Relaxed surfaces of Hf2OsRu (Fm-3m)

Miller indices refer to the conventional cell with roughly a = 6.5 Å. A slab's termination, or an adsorbate's site, needn't be the most stable one. Unless it was free, the lattice is the bulk crystal's, which may come from another functional.

A (110) slab (14 Hf, 7 Os and 7 Ru atoms), relaxed in r2SCAN:
28
Lattice="4.5792 0 0 0 6.4759 0 0 0 28.7375" pbc="T T F"
Hf 2.29 1.611 7.476
Hf 2.29 4.865 7.476
Os 0 0 7.669
Ru 0 3.238 7.666
Ru 2.29 0 9.815
Hf 0 1.619 9.766
Os 2.29 3.238 9.8
Hf 0 4.857 9.766
Os 0 0 12.103
Hf 2.29 1.62 12.07
Ru 0 3.238 12.1
Hf 2.29 4.856 12.07
Ru 2.29 0 14.369
Hf 0 1.619 14.369
Os 2.29 3.238 14.369
Hf 0 4.857 14.369
Os 0 0 16.634
Ru 0 3.238 16.638
Hf 2.29 1.62 16.667
Hf 2.29 4.856 16.667
Ru 2.29 0 18.923
Os 2.29 3.238 18.937
Hf 0 1.619 18.971
Hf 0 4.857 18.971
Os 0 0 21.069
Ru 0 3.238 21.071
Hf 2.29 1.611 21.261
Hf 2.29 4.865 21.261

A (211) slab (16 Hf, 8 Os and 8 Ru atoms), relaxed in r2SCAN:
32
Lattice="4.5792 0 0 0 11.2166 0 0 0 24.2532" pbc="T T F"
Hf 0 4.762 7.605
Hf 0 10.331 7.607
Ru 0 1.773 7.74
Os 0 7.45 7.753
Hf 2.29 0.996 8.748
Os 2.29 3.851 8.836
Hf 2.29 6.614 8.756
Ru 2.29 9.47 8.846
Hf 0 2.796 10.124
Ru 0 5.595 10.162
Hf 0 8.399 10.154
Os 0 11.207 10.159
Ru 2.29 1.863 11.448
Hf 2.29 4.684 11.43
Hf 2.29 10.289 11.443
Os 2.29 7.472 11.475
Hf 0 0.927 12.81
Os 0 3.745 12.779
Hf 0 6.533 12.823
Ru 0 9.354 12.805
Os 2.29 0.01 14.095
Hf 2.29 2.817 14.099
Ru 2.29 5.621 14.091
Hf 2.29 8.42 14.129
Ru 0 1.747 15.407
Os 0 7.366 15.417
Hf 0 4.602 15.497
Hf 0 10.221 15.505
Os 2.29 3.766 16.5
Ru 2.29 9.444 16.513
Hf 2.29 0.886 16.646
Hf 2.29 6.455 16.648

A (210) slab (32 Hf, 16 Os and 16 Ru atoms), relaxed in r2SCAN:
64
Lattice="6.4759 0 0 0 14.4805 0 0 0 26.5844" pbc="T T F"
Ru 3.238 4.19 7.801
Os 3.238 11.421 7.784
Hf 1.662 2.139 8.297
Hf 4.814 2.139 8.297
Hf 1.664 9.377 8.287
Hf 4.812 9.377 8.287
Ru 3.238 0.154 9.042
Os 0 0.138 9.077
Ru 0 7.369 9.072
Os 3.238 7.366 9.062
Hf 1.613 5.125 9.595
Hf 4.863 5.125 9.595
Hf 1.608 12.358 9.584
Hf 4.868 12.358 9.584
Os 3.238 2.917 10.433
Ru 0 2.966 10.386
Os 0 10.191 10.385
Ru 3.238 10.156 10.441
Hf 1.611 0.724 11.129
Hf 4.865 0.724 11.129
Hf 1.613 7.966 11.128
Hf 4.863 7.966 11.128
Ru 3.238 5.779 11.83
Os 3.238 13.025 11.824
Os 0 5.788 11.854
Ru 0 13.022 11.868
Hf 1.62 3.634 12.557
Hf 4.856 3.634 12.557
Hf 1.618 10.877 12.556
Hf 4.857 10.877 12.556
Ru 3.238 1.443 13.294
Os 0 1.451 13.292
Ru 0 8.693 13.291
Os 3.238 8.685 13.293
Hf 1.618 6.503 14.027
Hf 4.858 6.503 14.027
Hf 1.62 13.74 14.029
Hf 4.856 13.74 14.029
Os 3.238 4.349 14.73
Ru 3.238 11.595 14.717
Ru 0 4.357 14.755
Os 0 11.592 14.76
Hf 1.625 2.17 15.457
Hf 4.851 2.17 15.457
Hf 1.627 9.413 15.455
Hf 4.849 9.413 15.455
Ru 0 14.461 16.143
Os 0 7.219 16.151
Ru 3.238 7.17 16.198
Os 3.238 14.426 16.199
Hf 1.625 5.011 16.989
Hf 4.851 5.011 16.989
Hf 1.63 12.259 17
Hf 4.846 12.259 17
Os 0 2.77 17.522
Ru 3.238 2.767 17.512
Ru 0 9.982 17.543
Os 3.238 9.999 17.507
Hf 1.574 0.759 18.298
Hf 4.902 0.759 18.298
Hf 1.576 7.997 18.287
Hf 4.9 7.997 18.287
Ru 0 5.946 18.783
Os 0 13.196 18.8

A (531) slab (40 Hf, 20 Os and 20 Ru atoms), relaxed in r2SCAN:
80
Lattice="7.9313 0 0 2.6438 15.6408 0 0 0 25.9463" pbc="T T F"
Ru 2.816 10.443 7.759
Hf 5.297 11.158 7.927
Hf 4.123 3.405 7.955
Os 6.657 4.418 8.29
Os 7.97 12.199 8.297
Hf 2.646 12.982 8.34
Hf 1.307 5.196 8.351
Ru 3.898 5.897 8.697
Hf 6.589 6.98 8.822
Ru 5.264 13.762 8.764
Hf 7.901 14.774 8.833
Os 9.187 7.715 9.25
Hf 3.9 8.679 9.348
Os 10.528 15.552 9.289
Hf 2.575 0.827 9.404
Ru 5.194 1.786 9.712
Ru 6.512 9.606 9.735
Hf 7.887 2.628 9.802
Hf 9.201 10.466 9.89
Os 2.624 3.534 10.183
Os 3.953 11.383 10.279
Hf 5.324 4.5 10.544
Hf 6.624 12.303 10.549
Ru 7.945 5.35 10.804
Ru 9.24 13.161 10.842
Hf 2.643 6.251 11.048
Hf 3.944 14.059 11.074
Os 5.303 7.159 11.318
Os 6.611 14.98 11.331
Hf 6.614 0.224 11.585
Hf 7.934 8.042 11.589
Ru 1.344 1.115 11.871
Ru 2.659 8.936 11.871
Hf 3.971 2.004 12.135
Hf 5.285 9.822 12.145
Os 6.636 2.896 12.401
Os 7.936 10.718 12.444
Hf 1.313 3.777 12.655
Hf 2.624 11.598 12.686
Ru 3.965 4.69 12.955
Ru 5.288 12.515 12.991
Hf 6.629 5.607 13.26
Hf 7.94 13.428 13.292
Os 1.317 6.487 13.502
Os 2.617 14.309 13.545
Hf 3.969 7.383 13.801
Hf 5.282 15.201 13.811
Ru 5.266 0.449 14.076
Ru 6.594 8.269 14.076
Hf 7.927 1.34 14.362
Hf 9.25 9.163 14.357
Os 2.642 2.225 14.616
Os 3.951 10.045 14.628
Hf 5.309 3.145 14.872
Hf 6.61 10.954 14.898
Ru 7.945 4.044 15.104
Ru 9.24 11.855 15.142
Hf 2.63 4.902 15.398
Hf 3.93 12.705 15.402
Os 5.3 5.822 15.667
Os 6.629 13.671 15.764
Hf 7.983 6.739 16.056
Hf 9.298 14.577 16.145
Ru 2.741 7.599 16.212
Ru 4.06 15.419 16.235
Hf 4.034 0.737 16.542
Hf 5.354 8.526 16.598
Os 6.656 1.652 16.657
Os 7.997 9.49 16.696
Hf 1.353 2.431 17.114
Hf 2.664 10.225 17.125
Ru 3.989 3.442 17.183
Ru 5.355 11.308 17.25
Hf 6.607 4.223 17.606
Os 1.283 5.006 17.65
Hf 7.946 12.009 17.595
Os 2.596 12.787 17.656
Hf 3.957 6.047 18.019
Hf 5.13 13.8 17.991
Ru 6.438 6.762 18.187

A (531) slab (20 Hf, 10 Os and 10 Ru atoms), relaxed in r2SCAN with the first 16 atoms held:
40
Lattice="7.9313 0 0 -1.3219 7.8204 0 0 0 25.6726" pbc="T T F"
Hf 3.966 7.374 10.784
Os 3.966 2.011 11.058
Hf 2.644 4.469 11.331
Ru 1.322 6.927 11.605
Hf 1.322 1.564 11.879
Os 0 4.022 12.152
Hf 6.609 6.48 12.426
Ru 6.609 1.117 12.699
Hf 5.288 3.575 12.973
Os 3.966 6.033 13.247
Hf 3.966 0.67 13.52
Ru 2.644 3.128 13.794
Hf 1.322 5.586 14.068
Os 1.322 0.223 14.341
Hf 0 2.681 14.615
Ru 6.609 5.139 14.889
Hf -0.092 1.472 7.691
Os 6.428 3.817 8.028
Hf 5.235 6.227 8.097
Ru 5.416 0.844 8.443
Hf 3.922 3.309 8.556
Os 2.743 5.772 9.02
Hf 2.7 0.378 9.14
Ru 1.334 2.799 9.45
Hf 0.051 5.32 9.551
Os -1.283 7.798 9.927
Hf 6.582 2.478 10.276
Ru 5.311 4.918 10.552
Hf 5.303 7.585 15.154
Os 5.277 2.244 15.399
Hf 3.924 4.737 15.791
Ru 2.615 7.242 15.937
Hf 2.59 1.845 16.32
Os 1.224 4.299 16.411
Hf 0.03 6.723 16.844
Ru -0.108 1.35 16.937
Hf 6.637 3.8 17.35
Os 5.42 6.244 17.403
Hf 5.252 0.875 17.75
Ru 4.15 3.206 17.921

A (331) slab (28 Hf, 14 Os and 14 Ru atoms), relaxed in r2SCAN:
56
Lattice="9.1583 0 0 2.2896 9.98 0 0 0 25.3997" pbc="T T F"
Ru 4.576 2.9 7.784
Hf 2.266 1.563 7.988
Hf 6.89 1.564 7.99
Os 4.581 0.031 8.441
Os 9.159 0.035 8.418
Hf 4.591 8.403 8.599
Hf 9.149 8.396 8.601
Ru 2.287 6.825 9.137
Ru 6.875 6.834 9.121
Hf 4.585 5.227 9.301
Hf 9.153 5.206 9.3
Os 2.269 3.649 9.776
Os 6.889 3.649 9.776
Hf 9.158 2.119 10.067
Hf 4.579 2.094 10.16
Ru 2.297 0.521 10.494
Ru 6.861 0.519 10.495
Hf 2.289 8.922 10.819
Hf 6.87 8.911 10.838
Os 9.156 7.344 11.2
Os 4.582 7.361 11.208
Hf 2.291 5.785 11.555
Hf 6.867 5.784 11.557
Ru 9.155 4.231 11.936
Ru 4.582 4.242 11.954
Hf 2.286 2.645 12.326
Hf 6.872 2.644 12.325
Os 4.579 1.039 12.734
Os 9.158 1.062 12.665
Hf 4.583 9.436 13.074
Hf 9.155 9.437 13.075
Ru 2.287 7.839 13.446
Ru 6.872 7.85 13.464
Hf 4.577 6.296 13.845
Hf 9.16 6.297 13.843
Os 2.286 4.72 14.192
Os 6.871 4.737 14.2
Hf 4.579 3.159 14.58
Hf 9.157 3.17 14.562
Ru 2.282 1.58 14.906
Ru 6.876 1.582 14.905
Hf 9.159 0.007 15.24
Hf 6.869 9.962 15.333
Os 4.6 8.432 15.624
Os 9.138 8.432 15.624
Hf 2.284 6.854 16.098
Hf 6.874 6.875 16.1
Ru 9.152 5.247 16.279
Ru 4.582 5.256 16.263
Hf 2.278 3.678 16.8
Hf 6.878 3.685 16.799
Os 4.579 2.066 16.981
Os 9.156 2.07 16.958
Hf 2.313 0.538 17.411
Hf 6.847 0.537 17.41
Ru 2.293 9.181 17.616

A (331) slab (14 Hf, 7 Os and 7 Ru atoms), relaxed in r2SCAN with the first 10 atoms held:
28
Lattice="4.5792 0 0 2.2896 9.98 0 0 0 25.0283" pbc="T T F"
Hf 2.29 8.929 10.843
Os 4.579 7.354 11.214
Hf 2.29 5.778 11.586
Ru 4.579 4.202 11.957
Hf 2.29 2.626 12.328
Os 4.579 1.051 12.7
Hf 4.579 9.455 13.071
Ru 2.29 7.879 13.443
Hf 4.579 6.303 13.814
Os 2.29 4.727 14.186
Ru 4.579 3.017 7.756
Hf 2.29 1.561 7.972
Os 4.579 0.017 8.429
Hf 4.579 8.399 8.61
Ru 2.29 6.834 9.139
Hf 4.579 5.226 9.322
Os 2.29 3.671 9.777
Hf 4.579 2.098 10.123
Ru 2.29 0.521 10.491
Hf 4.579 3.161 14.571
Ru 2.29 1.589 14.912
Hf 2.29 9.968 15.322
Os 4.579 8.474 15.608
Hf 2.29 6.883 16.075
Ru 4.579 5.272 16.244
Hf 2.29 3.721 16.795
Os 4.579 2.066 16.969
Hf 2.29 0.572 17.373
